Relaxed structures: P-31m SrSb2O6(11-20) on Fm-3m ThO2(111)

2 cells of SrSb2O6(11-20) on 7 of ThO2(111), with [1-10-1] along [2-31]; the film is strained by −1.1% and −2.2% in the plane and +1.1% along its normal. The learned potential PET-MAD placed the film on the substrate, for up to three pairs of terminations. DFT then relaxed up to 6 Å on each side of the interface, with the rest of the substrate held and the rest of the film rigid, and the same atoms of each slab alone.

The interface (168 O, 28 Sb, 14 Sr and 42 Th atoms), relaxed in r2SCAN+rVV10:
252
Lattice="-1.9762 10.2688 0 -7.9049 -6.8458 0 0 0 50.4" pbc="T T F"
O -5.933 -3.422 6.72
O -7.909 0.001 6.72
O -3.957 0.001 6.72
O -0.005 0.001 6.72
O -5.933 3.424 6.72
O -1.981 3.424 6.72
O -3.957 6.847 6.72
Th -7.908 -2.283 7.456
Th -3.955 -2.283 7.456
Th -5.931 1.14 7.456
Th -1.979 1.14 7.456
Th -7.908 4.563 7.456
Th -3.955 4.563 7.456
Th -1.979 7.986 7.456
O -7.906 -4.561 8.297
O -5.93 -1.138 8.297
O -1.977 -1.138 8.297
O -7.906 2.284 8.297
O -3.954 2.284 8.297
O -5.93 5.707 8.297
O -1.977 5.707 8.297
O -7.905 -2.282 9.807
O -3.952 -2.282 9.807
O -5.928 1.141 9.807
O -1.976 1.14 9.807
O -7.905 4.563 9.807
O -3.952 4.563 9.807
O -1.976 7.986 9.807
Th -7.907 -4.564 10.625
Th -5.931 -1.141 10.625
Th -1.978 -1.141 10.625
Th -7.907 2.282 10.625
Th -3.955 2.282 10.625
Th -5.931 5.705 10.625
Th -1.978 5.705 10.625
O -5.929 -3.423 11.442
O -7.905 0 11.442
O -3.952 0 11.442
O 0 0 11.442
O -5.929 3.423 11.442
O -1.976 3.423 11.442
O -3.952 6.846 11.442
O -7.905 -4.564 13.055
O -5.929 -1.141 13.055
O -1.976 -1.141 13.055
O -7.905 2.282 13.055
O -3.952 2.282 13.055
O -5.929 5.705 13.055
O -1.976 5.705 13.055
Th -5.929 -3.423 13.862
Th -7.905 0 13.862
Th -3.952 0 13.862
Th 0 0 13.862
Th -5.929 3.423 13.862
Th -1.976 3.423 13.862
Th -3.952 6.846 13.862
O -7.905 -2.282 14.669
O -3.952 -2.282 14.669
O -5.929 1.141 14.669
O -1.976 1.141 14.669
O -7.905 4.564 14.669
O -3.952 4.564 14.669
O -1.976 7.987 14.669
O -5.929 -3.423 16.282
O -7.905 0 16.282
O -3.952 0 16.282
O 0 0 16.282
O -5.929 3.423 16.282
O -1.976 3.423 16.282
O -3.952 6.846 16.282
Th -7.905 -2.282 17.089
Th -3.952 -2.282 17.089
Th -5.929 1.141 17.089
Th -1.976 1.141 17.089
Th -7.905 4.564 17.089
Th -3.952 4.564 17.089
Th -1.976 7.987 17.089
O -7.905 -4.564 17.896
O -5.929 -1.141 17.896
O -1.976 -1.141 17.896
O -7.905 2.282 17.896
O -3.952 2.282 17.896
O -5.929 5.705 17.896
O -1.976 5.705 17.896
O -7.908 -2.273 19.493
O -3.949 -2.322 19.529
O -1.993 1.106 19.518
O -5.899 1.152 19.488
O -7.897 4.569 19.518
O -3.964 4.592 19.516
O -1.983 8.007 19.507
Th -7.923 -4.573 20.304
Th -5.957 -1.172 20.306
Th -1.973 -1.171 20.343
Th -7.879 2.313 20.296
Th -3.951 2.285 20.284
Th -1.973 5.729 20.296
Th -5.916 5.719 20.391
O -1.962 3.434 21.05
O -6.021 -3.462 21.137
O -7.829 0.098 21.077
O -5.904 3.434 21.148
O -4 -0.126 21.151
O -0.013 -0.001 21.158
O -3.918 6.877 21.221
O -3.8 2.062 22.573
O -1.69 5.718 22.593
O -6.015 -1.295 22.736
O -7.859 2.415 22.741
O -7.995 -4.568 22.819
O -6.161 5.868 22.816
O -2.016 -1.055 22.861
O -4.009 4.578 23.257
Th -2.107 3.512 23.444
Th -4.005 -0.058 23.46
Th -7.875 0.143 23.509
Th -6.02 -3.494 23.585
Th -9.841 3.414 23.575
Th -5.85 3.376 23.577
Th -3.723 6.753 23.751
O -5.814 1.025 24.042
O -1.842 8.128 24.326
O -7.985 4.569 24.689
O -4.733 -2.154 24.927
O -3.168 2.091 25.005
O -2.248 5.414 25.053
O -1.081 0.556 25.525
O -8.46 -3.506 25.576
O -7.512 -0.831 25.571
O -5.537 5.408 25.696
O -4.266 7.827 25.702
O -6.385 2.737 25.754
Sb -3.925 -3.058 26.515
Sb -1.904 2.07 26.5
Sb -7.051 4.333 26.545
Sb -1.035 5.101 26.539
Sr -5.587 0.534 26.651
Sr -2.465 8.837 26.941
O -5.587 -4.099 27.068
O -2.351 3.851 27.343
O -4.539 -1.541 27.62
O -3.398 1.295 27.582
O -8.482 3.427 27.583
O -1.704 6.654 27.614
O -7.774 -1.802 28.21
O -0.944 1.661 28.207
O -4.96 6.797 28.241
O -6.088 3.819 28.27
O -6.955 0.965 28.534
O -1.926 -0.883 28.753
Sb -8.434 -0.21 29.218
Sb -7.489 2.768 29.213
Sr -3.94 4.69 29.166
Sr -6.956 -3.898 29.251
Sb -3.529 -1.885 29.297
Sb -2.467 0.944 29.281
O -9.048 1.628 29.763
O -4.024 -0.087 29.976
O -3.075 2.569 30.244
O -4.992 -2.756 30.294
O -8.121 4.281 30.319
O -1.987 5.786 30.276
O -7.456 -0.699 30.884
O -1.373 0.79 30.934
O -6.379 2.501 30.859
O -4.495 7.814 30.92
O -8.369 -3.397 31.267
O -5.405 5.161 31.267
Sb -3.972 -3.311 31.923
Sb -8.912 -1.6 31.923
Sr -5.457 0.388 31.924
Sb -2.002 2.376 31.923
Sb -6.943 4.088 31.923
Sr -2.493 8.946 31.924
O -5.511 -4.384 32.58
O -2.547 4.173 32.58
O -4.583 -1.715 32.94
O -3.472 1.509 32.943
O -8.412 3.221 32.943
O -1.619 6.842 32.94
O -7.814 -1.787 33.58
O -1.02 1.835 33.577
O -5.96 3.546 33.577
O -4.85 6.77 33.58
O -1.946 -0.83 33.939
O -6.887 0.882 33.939
Sr -6.939 -3.89 34.597
Sb -3.484 -1.902 34.596
Sb -8.425 -0.191 34.596
Sb -2.49 0.968 34.596
Sb -7.43 2.679 34.596
Sr -3.975 4.667 34.597
O -4.029 -0.105 35.252
O -8.969 1.606 35.252
O -4.954 -2.769 35.616
O -3.101 2.563 35.613
O -8.042 4.275 35.613
O -1.99 5.788 35.616
O -7.442 -0.733 36.249
O -4.478 7.825 36.249
O -1.391 0.78 36.252
O -6.332 2.491 36.252
O -8.369 -3.397 36.612
O -5.405 5.161 36.612
Sb -3.972 -3.311 37.269
Sb -8.912 -1.6 37.269
Sr -5.457 0.388 37.27
Sb -2.002 2.376 37.269
Sb -6.943 4.088 37.269
Sr -2.493 8.946 37.27
O -5.511 -4.384 37.925
O -2.547 4.173 37.925
O -4.583 -1.715 38.285
O -3.472 1.509 38.288
O -8.412 3.221 38.288
O -1.619 6.842 38.285
O -7.793 -1.784 38.911
O -1.008 1.83 38.911
O -5.948 3.541 38.911
O -4.829 6.773 38.911
O -1.91 -0.838 39.312
O -6.85 0.873 39.312
Sb -3.461 -1.913 39.942
Sb -8.401 -0.201 39.942
Sb -2.466 0.964 39.942
Sb -7.406 2.676 39.942
Sr -7.043 -3.854 40.022
Sr -4.079 4.703 40.022
O -4.004 -0.114 40.618
O -8.945 1.597 40.618
O -5.008 -2.77 40.849
O -2.043 5.787 40.849
O -3.151 2.592 40.851
O -8.092 4.304 40.851
O -7.493 -0.82 41.62
O -1.368 0.89 41.62
O -6.309 2.602 41.62
O -4.529 7.737 41.62
O -8.469 -3.358 42.278
O -5.504 5.199 42.278
Sb -4.224 -3.209 42.596
Sb -2.259 2.455 42.596
Sb -7.2 4.167 42.596
Sb -1.26 5.348 42.596
Sr -5.326 0.346 42.672
Sr -2.361 8.903 42.672
O -5.774 -4.292 43.172
O -2.81 4.265 43.172
O -4.428 -1.718 43.669
O -3.342 1.408 43.668
O -8.283 3.119 43.668
O -1.463 6.839 43.669

The strained slab of P-31m SrSb2O6(11-20) alone (84 O, 28 Sb and 14 Sr atoms), relaxed in r2SCAN+rVV10:
126
Lattice="-1.9762 10.2688 0 -7.9049 -6.8458 0 0 0 32" pbc="T T F"
O -7.583 -0.639 6.946
O -1.555 0.791 6.947
O -6.495 2.503 6.947
O -4.619 7.918 6.946
O -8.067 -3.504 7.524
O -5.102 5.053 7.527
Sr -5.587 0.429 7.941
Sr -2.623 8.986 7.941
Sb -8.651 -1.687 8.018
Sb -1.746 2.276 8.018
Sb -6.687 3.988 8.019
Sb -5.688 6.871 8.019
O -5.417 -4.422 8.265
O -2.452 4.136 8.264
O -4.644 -1.851 8.979
O -3.436 1.639 8.979
O -8.377 3.349 8.979
O -1.679 6.705 8.978
O -7.787 -1.804 9.773
O -0.995 1.834 9.774
O -5.936 3.545 9.775
O -4.822 6.754 9.774
O -2.031 -0.802 9.959
O -6.971 0.908 9.959
Sr -6.832 -3.932 10.534
Sr -3.867 4.625 10.531
Sb -3.552 -1.884 10.657
Sb -8.492 -0.173 10.657
Sb -2.558 0.988 10.657
Sb -7.499 2.698 10.658
O -4.133 -0.075 11.231
O -9.074 1.635 11.231
O -4.982 -2.774 11.693
O -3.131 2.572 11.693
O -8.072 4.283 11.694
O -2.018 5.782 11.693
O -7.487 -0.652 12.315
O -1.474 0.742 12.316
O -6.415 2.453 12.316
O -4.523 7.906 12.316
O -8.357 -3.405 12.67
O -5.393 5.152 12.67
Sb -3.96 -3.32 13.327
Sb -8.9 -1.608 13.327
Sr -5.445 0.38 13.328
Sb -1.99 2.368 13.327
Sb -6.931 4.079 13.327
Sr -2.481 8.937 13.328
O -5.499 -4.392 13.983
O -2.534 4.165 13.983
O -4.571 -1.724 14.344
O -3.46 1.501 14.347
O -8.4 3.212 14.347
O -1.607 6.833 14.344
O -7.802 -1.796 14.983
O -1.008 1.826 14.98
O -5.948 3.538 14.98
O -4.838 6.761 14.983
O -1.934 -0.838 15.343
O -6.875 0.874 15.343
Sr -6.927 -3.899 16
Sb -3.472 -1.911 16
Sb -8.413 -0.199 16
Sb -2.478 0.959 16
Sb -7.418 2.671 16
Sr -3.963 4.659 16
O -4.017 -0.113 16.656
O -8.957 1.598 16.656
O -4.942 -2.778 17.019
O -3.089 2.555 17.016
O -8.03 4.266 17.016
O -1.978 5.78 17.019
O -7.43 -0.741 17.653
O -1.379 0.771 17.656
O -6.32 2.483 17.656
O -4.466 7.816 17.653
O -8.357 -3.405 18.016
O -5.393 5.152 18.016
Sb -3.96 -3.32 18.672
Sb -8.9 -1.608 18.672
Sr -5.445 0.38 18.673
Sb -1.99 2.368 18.673
Sb -6.931 4.079 18.673
Sr -2.481 8.937 18.673
O -5.499 -4.392 19.329
O -2.534 4.165 19.329
O -4.571 -1.724 19.689
O -3.46 1.501 19.692
O -8.4 3.212 19.692
O -1.607 6.833 19.689
O -7.781 -1.792 20.315
O -0.995 1.822 20.314
O -5.936 3.533 20.314
O -4.816 6.765 20.315
O -1.898 -0.847 20.716
O -6.838 0.865 20.716
Sb -3.449 -1.921 21.345
Sb -8.389 -0.209 21.345
Sb -2.453 0.956 21.346
Sb -7.394 2.667 21.346
Sr -7.031 -3.862 21.426
Sr -4.067 4.695 21.426
O -3.992 -0.123 22.021
O -8.932 1.589 22.021
O -4.995 -2.778 22.252
O -3.139 2.584 22.255
O -8.08 4.295 22.255
O -2.031 5.779 22.252
O -7.481 -0.829 23.023
O -1.356 0.882 23.023
O -6.297 2.593 23.023
O -4.517 7.729 23.023
O -8.457 -3.366 23.682
O -5.492 5.191 23.682
Sb -4.212 -3.218 24
Sb -2.247 2.447 24
Sb -7.188 4.159 24
Sb -1.247 5.34 24
Sr -5.314 0.338 24.076
Sr -2.349 8.895 24.076
O -5.762 -4.301 24.575
O -2.798 4.257 24.575
O -4.415 -1.726 25.073
O -3.33 1.399 25.072
O -8.271 3.111 25.072
O -1.451 6.831 25.073
